Relaxed structures from a DFT study of an adlayer of dmbd on Ru(10-15)

They can include metastable forms and reference structures, such as a clean host or a free molecule. Learned potentials proposed many of the starting structures, and made any amorphous part.

A slab (C12H20Ru80), relaxed in rev-vdW-DF2 with the first 40 atoms held:
112
Lattice="12.5651 0 0 -1.1695 10.7792 0 0 0 27.5" pbc="T T F"
Ru 6.883 0.747 6
Ru 6.591 3.442 6
Ru 6.299 6.136 6
Ru 6.006 8.831 6
Ru 0.308 0.034 6.134
Ru 0.016 2.728 6.134
Ru -0.276 5.423 6.134
Ru -0.569 8.118 6.134
Ru 4.544 1.856 6.803
Ru 4.252 4.551 6.803
Ru 3.96 7.246 6.803
Ru 3.667 9.941 6.803
Ru 10.535 1.143 6.937
Ru 10.242 3.838 6.937
Ru 9.95 6.533 6.937
Ru 9.657 9.227 6.937
Ru 2.498 0.271 7.607
Ru 2.205 2.966 7.607
Ru 1.913 5.661 7.607
Ru 1.621 8.355 7.607
Ru 8.196 2.252 7.741
Ru 7.903 4.947 7.741
Ru 7.611 7.642 7.741
Ru 7.318 10.337 7.741
Ru 0.159 1.381 8.41
Ru -0.134 4.075 8.41
Ru -0.426 6.77 8.41
Ru -0.718 9.465 8.41
Ru 6.149 0.667 8.544
Ru 5.857 3.362 8.544
Ru 5.564 6.057 8.544
Ru 5.272 8.752 8.544
Ru 10.385 2.49 9.214
Ru 10.092 5.185 9.214
Ru 9.8 7.88 9.214
Ru 9.508 10.574 9.214
Ru 3.81 1.777 9.348
Ru 3.518 4.471 9.348
Ru 3.225 7.166 9.348
Ru 2.933 9.861 9.348
Ru 8.349 0.907 10.022
Ru 8.053 3.6 10.015
Ru 7.763 6.294 10.011
Ru 7.473 8.989 10.012
Ru 1.763 0.192 10.113
Ru 1.465 2.888 10.119
Ru 1.179 5.582 10.118
Ru 0.89 8.274 10.113
Ru 6 2.011 10.775
Ru 5.707 4.708 10.793
Ru 5.419 7.407 10.784
Ru 5.129 10.095 10.765
Ru 11.971 1.292 10.942
Ru 11.678 3.996 10.949
Ru 11.402 6.688 10.932
Ru 11.098 9.389 10.953
Ru 3.931 0.432 11.617
Ru 3.62 3.13 11.614
Ru 9.618 2.408 11.745
Ru 9.339 5.1 11.726
Ru 3.348 5.811 11.661
Ru 9.053 7.794 11.713
Ru 3.065 8.531 11.654
Ru 8.747 10.489 11.736
Ru 1.571 1.531 12.325
Ru 1.274 4.232 12.341
Ru 1.002 6.934 12.323
Ru 0.749 9.628 12.315
Ru 7.558 0.807 12.462
Ru 7.285 3.521 12.456
Ru 6.96 6.195 12.47
Ru 6.675 8.896 12.467
Ru 11.875 2.621 13.087
Ru 11.623 5.357 13.141
Ru 11.326 8.07 13.145
Ru 11.042 10.734 13.123
Ru 4.749 7.319 13.216
Ru 5.272 1.944 13.281
Ru 5.021 4.663 13.261
Ru 4.411 10.017 13.292
H 8.647 6.989 14.86
H 3.044 1.268 15.14
C 5.003 3.151 15.131
H 9.796 5.255 15.122
C 10.622 7.89 15.144
H 8.639 8.742 15.083
C 11.255 9.196 15.074
C 10.883 5.366 15.155
C 11.457 6.688 15.244
C 5.156 0.65 15.339
H 7.91 1.343 15.284
C 5.81 1.955 15.34
H 10.576 10.05 15.29
H 3.947 3.147 15.418
H 7.646 3.087 15.435
H 5.52 4.096 15.412
C 9.136 7.813 15.4
C 4.744 10.196 15.413
H 2.13 10.32 15.402
H 0.881 7.607 15.453
H -0.31 9.342 15.486
C 3.676 0.54 15.668
C 7.258 2.103 15.743
H 11.392 4.574 15.716
H 0.838 5.858 15.711
H 5.809 10.246 15.653
C 0.275 6.789 15.865
H 4.236 9.355 15.899
H 8.957 7.669 16.483
H 3.537 0.686 16.755
H 7.356 2.018 16.841
H 0.17 6.955 16.953

A slab (C18H30Ru80), relaxed in rev-vdW-DF2 with the first 40 atoms held:
128
Lattice="12.5651 0 0 -1.1695 10.7792 0 0 0 27.5" pbc="T T F"
Ru 6.883 0.747 6
Ru 6.591 3.442 6
Ru 6.299 6.136 6
Ru 6.006 8.831 6
Ru 0.308 0.034 6.134
Ru 0.016 2.728 6.134
Ru -0.276 5.423 6.134
Ru -0.569 8.118 6.134
Ru 4.544 1.856 6.803
Ru 4.252 4.551 6.803
Ru 3.96 7.246 6.803
Ru 3.667 9.941 6.803
Ru 10.535 1.143 6.937
Ru 10.242 3.838 6.937
Ru 9.95 6.533 6.937
Ru 9.657 9.227 6.937
Ru 2.498 0.271 7.607
Ru 2.205 2.966 7.607
Ru 1.913 5.661 7.607
Ru 1.621 8.355 7.607
Ru 8.196 2.252 7.741
Ru 7.903 4.947 7.741
Ru 7.611 7.642 7.741
Ru 7.318 10.337 7.741
Ru 0.159 1.381 8.41
Ru -0.134 4.075 8.41
Ru -0.426 6.77 8.41
Ru -0.718 9.465 8.41
Ru 6.149 0.667 8.544
Ru 5.857 3.362 8.544
Ru 5.564 6.057 8.544
Ru 5.272 8.752 8.544
Ru 10.385 2.49 9.214
Ru 10.092 5.185 9.214
Ru 9.8 7.88 9.214
Ru 9.508 10.574 9.214
Ru 3.81 1.777 9.348
Ru 3.518 4.471 9.348
Ru 3.225 7.166 9.348
Ru 2.933 9.861 9.348
Ru 8.344 0.903 10.013
Ru 8.053 3.596 10.007
Ru 7.768 6.293 10.011
Ru 7.464 8.983 10.001
Ru 1.761 0.193 10.134
Ru 1.478 2.874 10.111
Ru 1.189 5.59 10.124
Ru 0.893 8.275 10.12
Ru 5.999 2.005 10.771
Ru 5.709 4.705 10.789
Ru 5.423 7.406 10.781
Ru 5.126 10.093 10.772
Ru 11.969 1.307 10.942
Ru 11.383 6.694 10.948
Ru 11.102 9.382 10.922
Ru 11.679 3.993 10.956
Ru 3.921 0.423 11.626
Ru 3.632 3.128 11.602
Ru 3.065 8.53 11.649
Ru 9.613 2.394 11.714
Ru 9.32 5.094 11.73
Ru 3.366 5.811 11.654
Ru 9.044 7.785 11.723
Ru 8.749 10.494 11.712
Ru 1.606 1.558 12.318
Ru 1.306 4.238 12.333
Ru 1.034 6.947 12.314
Ru 0.729 9.604 12.339
Ru 7.562 0.811 12.449
Ru 7.274 3.517 12.453
Ru 6.962 6.197 12.471
Ru 6.68 8.88 12.461
Ru 11.664 5.304 13.138
Ru 10.976 10.711 13.114
Ru 11.909 2.661 13.172
Ru 4.74 7.309 13.213
Ru 11.256 8.033 13.172
Ru 5.273 1.928 13.273
Ru 5.036 4.641 13.257
Ru 4.436 9.998 13.297
H 1.81 4.532 14.255
H 8.566 9.95 14.354
C 0.698 4.643 14.513
C -0.248 9.542 14.573
C 9.633 9.984 14.629
H 9.531 4.363 14.674
H 0.847 9.5 14.712
C 10.608 4.52 14.828
H -0.557 10.625 14.792
H 8.008 1.41 15.089
C 0.185 3.378 15.114
H 8.226 7.65 15.088
C 10.128 8.647 15.069
H 3.192 0.727 15.198
C 4.999 2.987 15.182
H 0.709 5.54 15.159
C 5.89 1.846 15.308
H 2.069 2.388 15.254
C 11.345 3.301 15.268
C 11.537 8.53 15.285
C 5.362 0.481 15.366
H 7.634 3.115 15.388
C 5.06 10.11 15.375
H 9.772 10.765 15.398
H 3.957 2.906 15.498
H 5.452 3.961 15.46
H 10.755 5.363 15.531
H 6.139 10.246 15.477
C 7.336 2.086 15.644
C 9.115 7.756 15.733
C 3.942 0.255 15.845
H 9.799 1.895 15.814
C 1.171 2.538 15.871
H 4.689 9.222 15.898
H 2.554 9.958 15.881
H 9.488 6.75 15.957
H 0.785 1.548 16.149
H 0.675 7.453 16.053
C 10.681 2.377 16.248
C -0.362 7.69 16.334
H 11.67 6.754 16.541
H 11.354 1.594 16.621
H 7.513 1.927 16.726
H 8.781 8.22 16.681
H 1.482 3.056 16.8
H 3.821 0.663 16.866
H 10.336 2.965 17.12
H -0.323 8.261 17.281

A slab (C18H30Ru80), relaxed in rev-vdW-DF2 with the first 40 atoms held:
128
Lattice="12.5651 0 0 -1.1695 10.7792 0 0 0 27.5" pbc="T T F"
Ru 6.883 0.747 6
Ru 6.591 3.442 6
Ru 6.299 6.136 6
Ru 6.006 8.831 6
Ru 0.308 0.034 6.134
Ru 0.016 2.728 6.134
Ru -0.276 5.423 6.134
Ru -0.569 8.118 6.134
Ru 4.544 1.856 6.803
Ru 4.252 4.551 6.803
Ru 3.96 7.246 6.803
Ru 3.667 9.941 6.803
Ru 10.535 1.143 6.937
Ru 10.242 3.838 6.937
Ru 9.95 6.533 6.937
Ru 9.657 9.227 6.937
Ru 2.498 0.271 7.607
Ru 2.205 2.966 7.607
Ru 1.913 5.661 7.607
Ru 1.621 8.355 7.607
Ru 8.196 2.252 7.741
Ru 7.903 4.947 7.741
Ru 7.611 7.642 7.741
Ru 7.318 10.337 7.741
Ru 0.159 1.381 8.41
Ru -0.134 4.075 8.41
Ru -0.426 6.77 8.41
Ru -0.718 9.465 8.41
Ru 6.149 0.667 8.544
Ru 5.857 3.362 8.544
Ru 5.564 6.057 8.544
Ru 5.272 8.752 8.544
Ru 10.385 2.49 9.214
Ru 10.092 5.185 9.214
Ru 9.8 7.88 9.214
Ru 9.508 10.574 9.214
Ru 3.81 1.777 9.348
Ru 3.518 4.471 9.348
Ru 3.225 7.166 9.348
Ru 2.933 9.861 9.348
Ru 8.342 0.906 10.014
Ru 8.05 3.596 10.008
Ru 7.762 6.293 10.009
Ru 7.469 8.986 10.007
Ru 1.758 0.187 10.13
Ru 1.478 2.866 10.115
Ru 1.191 5.581 10.122
Ru 0.896 8.274 10.125
Ru 6.002 2.006 10.769
Ru 5.709 4.706 10.79
Ru 5.418 7.408 10.782
Ru 5.13 10.096 10.765
Ru 11.387 6.697 10.945
Ru 11.092 9.379 10.936
Ru 11.977 1.319 10.977
Ru 11.659 3.99 10.955
Ru 3.925 0.422 11.625
Ru 3.63 3.127 11.609
Ru 9.61 2.393 11.716
Ru 9.312 5.117 11.706
Ru 3.364 5.81 11.653
Ru 9.033 7.806 11.71
Ru 3.065 8.533 11.653
Ru 8.751 10.489 11.701
Ru 1.631 1.516 12.318
Ru 1.295 4.21 12.329
Ru 1.035 6.957 12.304
Ru 0.693 9.611 12.327
Ru 7.556 0.812 12.455
Ru 7.272 3.517 12.453
Ru 6.959 6.197 12.473
Ru 6.676 8.889 12.464
Ru 11.673 5.336 13.118
Ru 11.014 10.727 13.143
Ru 11.851 2.652 13.232
Ru 4.744 7.312 13.215
Ru 11.286 8.01 13.162
Ru 5.278 1.937 13.28
Ru 5.037 4.649 13.261
Ru 4.424 10.005 13.293
H 1.78 4.497 14.17
H 9.487 3.567 14.489
C 10.537 3.881 14.468
C 0.685 4.726 14.49
H 10.433 5.049 14.46
H 8.156 9.587 14.775
H 8.54 7.419 14.95
H 9.929 0.453 15.012
H 3.074 0.992 15.052
H 0.893 5.632 15.094
H 7.926 1.373 15.245
C 4.981 3.059 15.156
C 10.533 8.287 15.239
C 10.294 9.721 15.153
C 5.207 0.544 15.335
C 5.809 1.877 15.341
C 0.219 3.56 15.313
C -0.705 7.772 15.268
C 8.875 10.194 15.349
C 11.354 10.674 15.259
H 3.93 3.032 15.443
H 5.474 4.012 15.449
C 4.849 10.13 15.41
C 11.416 3.308 15.468
H 0.158 8.418 15.452
H 2.264 10.104 15.501
H -0.205 10.347 15.53
H 12.258 0.876 15.637
H 7.575 3.084 15.561
H 5.917 10.223 15.616
C 3.737 0.369 15.668
H 2.156 2.741 15.675
H -0.585 6.759 15.651
C 9.382 7.401 15.66
C 7.242 2.056 15.771
H 9.709 6.358 15.764
H 4.39 9.264 15.901
C 1.251 2.987 16.241
H 9.884 2.076 16.371
H 8.598 10.134 16.42
C 10.809 2.596 16.645
H 8.998 7.728 16.645
H 3.565 0.617 16.733
H 0.933 2.083 16.774
H 7.341 1.872 16.858
H 1.533 3.745 16.994
H 11.475 1.885 17.147
H 10.536 3.365 17.39

A slab (C18H30Ru80), relaxed in rev-vdW-DF2 with the first 40 atoms held:
128
Lattice="12.5651 0 0 -1.1695 10.7792 0 0 0 27.5" pbc="T T F"
Ru 6.883 0.747 6
Ru 6.591 3.442 6
Ru 6.299 6.136 6
Ru 6.006 8.831 6
Ru 0.308 0.034 6.134
Ru 0.016 2.728 6.134
Ru -0.276 5.423 6.134
Ru -0.569 8.118 6.134
Ru 4.544 1.856 6.803
Ru 4.252 4.551 6.803
Ru 3.96 7.246 6.803
Ru 3.667 9.941 6.803
Ru 10.535 1.143 6.937
Ru 10.242 3.838 6.937
Ru 9.95 6.533 6.937
Ru 9.657 9.227 6.937
Ru 2.498 0.271 7.607
Ru 2.205 2.966 7.607
Ru 1.913 5.661 7.607
Ru 1.621 8.355 7.607
Ru 8.196 2.252 7.741
Ru 7.903 4.947 7.741
Ru 7.611 7.642 7.741
Ru 7.318 10.337 7.741
Ru 0.159 1.381 8.41
Ru -0.134 4.075 8.41
Ru -0.426 6.77 8.41
Ru -0.718 9.465 8.41
Ru 6.149 0.667 8.544
Ru 5.857 3.362 8.544
Ru 5.564 6.057 8.544
Ru 5.272 8.752 8.544
Ru 10.385 2.49 9.214
Ru 10.092 5.185 9.214
Ru 9.8 7.88 9.214
Ru 9.508 10.574 9.214
Ru 3.81 1.777 9.348
Ru 3.518 4.471 9.348
Ru 3.225 7.166 9.348
Ru 2.933 9.861 9.348
Ru 8.346 0.902 10.02
Ru 8.047 3.596 10.003
Ru 7.764 6.291 10.008
Ru 7.467 8.982 9.999
Ru 1.766 0.192 10.133
Ru 1.477 2.869 10.114
Ru 1.192 5.585 10.124
Ru 0.898 8.269 10.121
Ru 5.998 2.005 10.769
Ru 5.707 4.705 10.788
Ru 5.417 7.406 10.783
Ru 5.128 10.097 10.776
Ru 11.659 3.992 10.94
Ru 11.392 6.681 10.929
Ru 11.088 9.39 10.944
Ru 11.97 1.319 10.954
Ru 3.934 0.424 11.631
Ru 3.628 3.132 11.611
Ru 9.607 2.397 11.709
Ru 9.312 5.109 11.71
Ru 3.363 5.812 11.655
Ru 9.029 7.787 11.707
Ru 3.066 8.533 11.654
Ru 8.734 10.488 11.721
Ru 1.632 1.55 12.307
Ru 1.284 4.223 12.331
Ru 1.026 6.948 12.306
Ru 7.274 3.524 12.447
Ru 0.686 9.617 12.361
Ru 7.568 0.819 12.451
Ru 6.959 6.197 12.473
Ru 6.686 8.882 12.461
Ru 11.65 5.335 13.138
Ru 11.276 8.012 13.134
Ru 11.019 10.687 13.139
Ru 11.862 2.64 13.208
Ru 4.741 7.309 13.214
Ru 5.292 1.932 13.286
Ru 5.037 4.642 13.259
Ru 4.449 10.001 13.298
H 1.779 4.616 14.203
H 1.011 9.753 14.361
H 9.506 3.608 14.543
C 10.564 3.876 14.529
C 0.669 4.695 14.504
H 8.737 9.725 14.483
C -0.098 9.908 14.581
H 10.585 5.036 14.657
C 9.808 9.848 14.708
H 8.118 1.449 15.062
C 10.468 8.591 15.138
H 1.086 0.018 15.243
H 2.218 2.547 15.224
C 5.09 2.994 15.2
C 0.273 3.404 15.155
H 0.728 5.564 15.184
C -0.672 8.651 15.158
H 3.289 0.823 15.348
C 5.983 1.852 15.302
H 8.726 7.344 15.337
C 5.449 0.49 15.376
H 7.702 3.138 15.424
C 11.469 3.126 15.369
C 5.141 10.116 15.357
H 6.224 10.247 15.423
H 9.946 10.678 15.425
H 5.556 3.969 15.454
C 7.432 2.092 15.638
H 4.064 2.919 15.562
H 1.186 7.662 15.653
C 4.05 0.274 15.911
C 1.37 2.708 15.904
C 9.646 7.584 15.895
H 4.783 9.229 15.892
H 2.616 9.987 15.877
H 10.034 1.688 16.097
H 10.184 6.646 16.09
C 0.197 7.863 16.097
H 1.075 1.735 16.32
C 10.943 2.204 16.428
H -0.256 6.908 16.397
H 11.675 1.452 16.749
H 7.607 1.903 16.715
H 1.725 3.341 16.739
H 9.339 8.01 16.87
H 4.003 0.605 16.965
H 0.367 8.452 17.019
H 10.675 2.803 17.318

A slab (C18H30Ru80), relaxed in rev-vdW-DF2 with the first 40 atoms held:
128
Lattice="12.5651 0 0 -1.1695 10.7792 0 0 0 27.5" pbc="T T F"
Ru 6.883 0.747 6
Ru 6.591 3.442 6
Ru 6.299 6.136 6
Ru 6.006 8.831 6
Ru 0.308 0.034 6.134
Ru 0.016 2.728 6.134
Ru -0.276 5.423 6.134
Ru -0.569 8.118 6.134
Ru 4.544 1.856 6.803
Ru 4.252 4.551 6.803
Ru 3.96 7.246 6.803
Ru 3.667 9.941 6.803
Ru 10.535 1.143 6.937
Ru 10.242 3.838 6.937
Ru 9.95 6.533 6.937
Ru 9.657 9.227 6.937
Ru 2.498 0.271 7.607
Ru 2.205 2.966 7.607
Ru 1.913 5.661 7.607
Ru 1.621 8.355 7.607
Ru 8.196 2.252 7.741
Ru 7.903 4.947 7.741
Ru 7.611 7.642 7.741
Ru 7.318 10.337 7.741
Ru 0.159 1.381 8.41
Ru -0.134 4.075 8.41
Ru -0.426 6.77 8.41
Ru -0.718 9.465 8.41
Ru 6.149 0.667 8.544
Ru 5.857 3.362 8.544
Ru 5.564 6.057 8.544
Ru 5.272 8.752 8.544
Ru 10.385 2.49 9.214
Ru 10.092 5.185 9.214
Ru 9.8 7.88 9.214
Ru 9.508 10.574 9.214
Ru 3.81 1.777 9.348
Ru 3.518 4.471 9.348
Ru 3.225 7.166 9.348
Ru 2.933 9.861 9.348
Ru 8.341 0.904 10.015
Ru 8.048 3.597 10.006
Ru 7.764 6.294 10.011
Ru 7.471 8.988 10.009
Ru 1.76 0.19 10.13
Ru 1.477 2.87 10.117
Ru 1.193 5.581 10.126
Ru 0.896 8.273 10.118
Ru 6.001 2.006 10.769
Ru 5.708 4.706 10.79
Ru 5.418 7.408 10.784
Ru 5.13 10.097 10.769
Ru 11.658 3.992 10.947
Ru 11.389 6.699 10.947
Ru 11.086 9.371 10.94
Ru 11.977 1.32 10.966
Ru 3.928 0.426 11.625
Ru 3.627 3.126 11.612
Ru 3.068 8.532 11.648
Ru 9.604 2.39 11.712
Ru 9.31 5.117 11.705
Ru 3.365 5.808 11.654
Ru 9.031 7.802 11.719
Ru 8.755 10.494 11.706
Ru 1.621 1.512 12.316
Ru 1.286 4.214 12.338
Ru 1.037 6.948 12.3
Ru 0.694 9.636 12.318
Ru 7.561 0.813 12.456
Ru 7.269 3.519 12.452
Ru 6.961 6.196 12.474
Ru 6.68 8.89 12.465
Ru 11.659 5.33 13.117
Ru 10.998 10.747 13.132
Ru 11.832 2.646 13.221
Ru 4.744 7.312 13.216
Ru 11.364 8.026 13.169
Ru 5.281 1.937 13.281
Ru 5.035 4.647 13.262
Ru 4.426 10.002 13.293
H 1.725 4.506 14.222
H 9.431 3.572 14.426
C 10.484 3.875 14.431
H 10.399 5.041 14.446
C 0.621 4.689 14.521
H 8.362 8.7 14.887
H 8.478 10.461 15.025
H 3.104 0.901 15.063
C -0.091 8.143 15.06
H 0.508 9.056 15.062
H 7.957 1.403 15.213
C 4.978 3.037 15.167
H 0.774 5.567 15.177
C 10.388 9.468 15.171
C 11.118 10.699 15.247
C 5.25 0.526 15.342
C 5.83 1.869 15.336
C 0.15 3.483 15.279
C 11.068 8.194 15.316
C 11.337 3.263 15.428
H 0.469 7.273 15.4
C 8.896 9.515 15.4
C 4.91 10.125 15.401
H 3.928 2.987 15.459
H 5.453 3.998 15.458
H 11.72 0.77 15.606
H 2.077 2.628 15.59
H 7.58 3.104 15.552
H 9.413 6.796 15.613
H 2.346 10.055 15.623
H 5.983 10.232 15.574
H -0.411 10.675 15.599
C 3.79 0.337 15.71
C 7.264 2.069 15.754
H 4.478 9.252 15.902
H 11.011 6.198 16.144
C 10.37 7.087 16.072
H 9.939 1.802 16.223
C 1.175 2.849 16.173
H 8.681 9.443 16.484
H 0.843 1.918 16.646
C 10.693 2.523 16.569
H 3.625 0.651 16.757
H 7.377 1.875 16.838
H 1.465 3.558 16.971
H 10.154 7.426 17.103
H 11.407 2.006 17.221
H 10.161 3.266 17.188

A slab (C24H40Ru80), relaxed in rev-vdW-DF2 with the first 40 atoms held:
144
Lattice="12.5651 0 0 -1.1695 10.7792 0 0 0 27.5" pbc="T T F"
Ru 6.883 0.747 6
Ru 6.591 3.442 6
Ru 6.299 6.136 6
Ru 6.006 8.831 6
Ru 0.308 0.034 6.134
Ru 0.016 2.728 6.134
Ru -0.276 5.423 6.134
Ru -0.569 8.118 6.134
Ru 4.544 1.856 6.803
Ru 4.252 4.551 6.803
Ru 3.96 7.246 6.803
Ru 3.667 9.941 6.803
Ru 10.535 1.143 6.937
Ru 10.242 3.838 6.937
Ru 9.95 6.533 6.937
Ru 9.657 9.227 6.937
Ru 2.498 0.271 7.607
Ru 2.205 2.966 7.607
Ru 1.913 5.661 7.607
Ru 1.621 8.355 7.607
Ru 8.196 2.252 7.741
Ru 7.903 4.947 7.741
Ru 7.611 7.642 7.741
Ru 7.318 10.337 7.741
Ru 0.159 1.381 8.41
Ru -0.134 4.075 8.41
Ru -0.426 6.77 8.41
Ru -0.718 9.465 8.41
Ru 6.149 0.667 8.544
Ru 5.857 3.362 8.544
Ru 5.564 6.057 8.544
Ru 5.272 8.752 8.544
Ru 10.385 2.49 9.214
Ru 10.092 5.185 9.214
Ru 9.8 7.88 9.214
Ru 9.508 10.574 9.214
Ru 3.81 1.777 9.348
Ru 3.518 4.471 9.348
Ru 3.225 7.166 9.348
Ru 2.933 9.861 9.348
Ru 8.347 0.907 10.013
Ru 8.044 3.597 10.015
Ru 7.762 6.297 10.013
Ru 7.459 8.987 10.015
Ru 1.76 0.177 10.11
Ru 1.476 2.882 10.124
Ru 1.175 5.567 10.11
Ru 0.891 8.271 10.124
Ru 6.009 2.009 10.797
Ru 5.718 4.705 10.772
Ru 5.424 7.399 10.797
Ru 5.133 10.095 10.772
Ru 11.984 1.289 10.927
Ru 11.682 4.013 10.925
Ru 11.4 6.679 10.927
Ru 11.097 9.403 10.925
Ru 3.905 0.485 11.633
Ru 3.625 3.117 11.593
Ru 3.321 5.875 11.633
Ru 3.04 8.506 11.593
Ru 9.624 2.417 11.72
Ru 9.352 5.105 11.713
Ru 9.039 7.806 11.72
Ru 8.768 10.495 11.713
Ru 1.28 4.207 12.313
Ru 0.695 9.596 12.313
Ru 1.587 1.515 12.353
Ru 1.003 6.905 12.353
Ru 7.559 0.79 12.457
Ru 6.975 6.18 12.457
Ru 7.332 3.521 12.575
Ru 6.747 8.911 12.575
Ru 11.804 2.633 13.079
Ru 11.219 8.023 13.079
Ru 4.886 4.691 13.187
Ru 11.612 5.328 13.206
Ru 4.301 10.081 13.187
Ru 11.027 10.718 13.206
Ru 5.31 1.971 13.315
Ru 4.725 7.36 13.315
C 1.972 1.463 14.464
C 7.648 4.549 14.491
C 1.387 6.85 14.464
C 7.063 9.937 14.492
H 3.066 1.431 14.576
H 8.68 4.9 14.591
H 2.481 6.816 14.575
H 8.094 10.288 14.592
H 1.57 2.43 14.787
H 6.893 5.306 14.752
H 0.987 7.818 14.788
H 6.308 10.695 14.752
C 11.621 1.284 14.867
H 9.548 2.91 14.949
C 7.436 3.188 14.903
C 11.037 6.674 14.867
C 6.85 8.577 14.905
H 12.028 2.361 14.981
C 4.938 3.403 14.971
H 2.514 4.494 15.025
H 11.444 7.751 14.98
H 8.961 8.298 14.951
C 4.352 8.792 14.97
H 1.929 9.885 15.02
C 1.327 0.31 15.082
H 5.031 4.549 15.11
C 0.741 5.698 15.083
H 4.444 9.938 15.111
H 10.615 1.236 15.279
C 6.129 2.627 15.268
H 10.03 6.627 15.278
C 5.543 8.016 15.269
C 12.511 0.269 15.4
H 8.641 1.431 15.35
C 11.925 5.659 15.4
H 8.055 6.82 15.357
C 8.659 2.52 15.46
H 4.029 3.095 15.501
C 8.072 7.909 15.463
H 3.442 8.484 15.499
C 1.694 4.728 15.722
C 1.111 10.119 15.718
H 1.232 3.798 16.069
H 0.65 9.189 16.066
H 6.779 0.856 16.405
C 6.048 1.674 16.446
H 10.286 4.697 16.423
H 6.192 6.244 16.406
C 5.46 7.062 16.446
H 9.704 10.083 16.421
H 5.045 1.228 16.514
H 8.746 2.742 16.542
H 11.785 3.751 16.483
C 11.379 4.771 16.493
H 4.457 6.617 16.513
H 8.159 8.133 16.545
H 11.205 9.141 16.483
C 10.797 10.159 16.492
H 2.152 5.223 16.601
H 1.571 10.613 16.596
H 6.233 2.226 17.389
H 5.644 7.614 17.389
H 11.621 5.211 17.479
H 11.036 10.601 17.478

A slab (C24H40Ru80), relaxed in rev-vdW-DF2 with the first 40 atoms held:
144
Lattice="12.5651 0 0 -1.1695 10.7792 0 0 0 27.5" pbc="T T F"
Ru 6.883 0.747 6
Ru 6.591 3.442 6
Ru 6.299 6.136 6
Ru 6.006 8.831 6
Ru 0.308 0.034 6.134
Ru 0.016 2.728 6.134
Ru -0.276 5.423 6.134
Ru -0.569 8.118 6.134
Ru 4.544 1.856 6.803
Ru 4.252 4.551 6.803
Ru 3.96 7.246 6.803
Ru 3.667 9.941 6.803
Ru 10.535 1.143 6.937
Ru 10.242 3.838 6.937
Ru 9.95 6.533 6.937
Ru 9.657 9.227 6.937
Ru 2.498 0.271 7.607
Ru 2.205 2.966 7.607
Ru 1.913 5.661 7.607
Ru 1.621 8.355 7.607
Ru 8.196 2.252 7.741
Ru 7.903 4.947 7.741
Ru 7.611 7.642 7.741
Ru 7.318 10.337 7.741
Ru 0.159 1.381 8.41
Ru -0.134 4.075 8.41
Ru -0.426 6.77 8.41
Ru -0.718 9.465 8.41
Ru 6.149 0.667 8.544
Ru 5.857 3.362 8.544
Ru 5.564 6.057 8.544
Ru 5.272 8.752 8.544
Ru 10.385 2.49 9.214
Ru 10.092 5.185 9.214
Ru 9.8 7.88 9.214
Ru 9.508 10.574 9.214
Ru 3.81 1.777 9.348
Ru 3.518 4.471 9.348
Ru 3.225 7.166 9.348
Ru 2.933 9.861 9.348
Ru 8.337 0.907 9.99
Ru 8.049 3.599 10.008
Ru 7.752 6.296 9.99
Ru 7.465 8.989 10.008
Ru 1.785 0.171 10.123
Ru 1.481 2.882 10.126
Ru 1.2 5.56 10.123
Ru 0.896 8.271 10.126
Ru 6 1.999 10.788
Ru 5.704 4.705 10.781
Ru 5.415 7.388 10.788
Ru 5.119 10.095 10.781
Ru 11.946 1.297 10.94
Ru 11.682 3.996 10.947
Ru 11.361 6.687 10.94
Ru 11.097 9.386 10.947
Ru 3.634 3.121 11.616
Ru 3.049 8.51 11.616
Ru 3.931 0.46 11.678
Ru 9.613 2.419 11.696
Ru 9.311 5.107 11.691
Ru 3.346 5.849 11.678
Ru 9.028 7.809 11.696
Ru 8.726 10.496 11.691
Ru 1.554 1.507 12.328
Ru 1.316 4.229 12.3
Ru 0.969 6.897 12.328
Ru 0.731 9.618 12.3
Ru 7.589 0.834 12.427
Ru 7.004 6.223 12.427
Ru 7.251 3.508 12.519
Ru 6.666 8.897 12.519
Ru 11.935 2.615 13.161
Ru 11.563 5.293 13.185
Ru 11.351 8.005 13.161
Ru 10.978 10.683 13.185
Ru 5.264 1.946 13.345
Ru 5.021 4.656 13.25
Ru 4.679 7.335 13.345
Ru 4.437 10.045 13.25
H 1.997 1.774 14.207
H 1.413 7.163 14.207
H 9.758 0.809 14.457
C 10.812 1.092 14.496
C 0.903 1.896 14.537
H 9.174 6.2 14.459
C 10.228 6.481 14.498
C 0.319 7.285 14.536
C 6.971 4.024 14.62
C 6.386 9.414 14.619
H 10.829 2.245 14.656
H 10.246 7.634 14.658
H 7.971 4.43 14.824
H 7.385 9.82 14.822
C 4.265 3.124 14.893
H 6.247 4.863 14.874
C 3.68 8.512 14.893
H 5.661 10.252 14.874
H 4.235 4.259 15.038
H 3.651 9.647 15.038
H 3.252 2.778 15.108
H 2.668 8.166 15.108
C 0.503 0.589 15.159
H 0.999 2.742 15.244
C -0.081 5.978 15.158
H 0.415 8.13 15.244
C 11.694 0.301 15.325
C 6.664 2.774 15.311
C 11.111 5.689 15.325
C 6.08 8.163 15.311
H 1.891 5.134 15.353
H 1.305 10.525 15.354
H 8.753 2.32 15.521
C 5.33 2.377 15.549
H 8.169 7.713 15.521
C 4.746 7.766 15.548
C 7.804 2.095 16.017
H 9.561 4.375 16.036
C 0.983 5.281 15.96
C 7.22 7.485 16.017
H 8.973 9.769 16.038
C 0.397 10.672 15.961
H 7.696 1.004 16.079
H 7.115 6.395 16.079
H 0.663 4.306 16.349
C 10.576 4.689 16.308
H 0.077 9.696 16.349
C 9.989 10.082 16.31
H 4.002 0.917 16.41
H 11.201 3.788 16.389
H 3.419 6.301 16.407
H 10.613 9.18 16.391
C 4.989 1.352 16.598
C 4.406 6.738 16.596
H 5.718 0.532 16.654
H 5.136 5.919 16.651
H 1.84 0.517 16.833
H 1.258 5.907 16.831
H 7.866 2.476 17.054
H 7.281 7.867 17.054
H 10.521 5.148 17.314
H 9.935 10.543 17.314
H 4.957 1.834 17.594
H 4.374 7.218 17.593
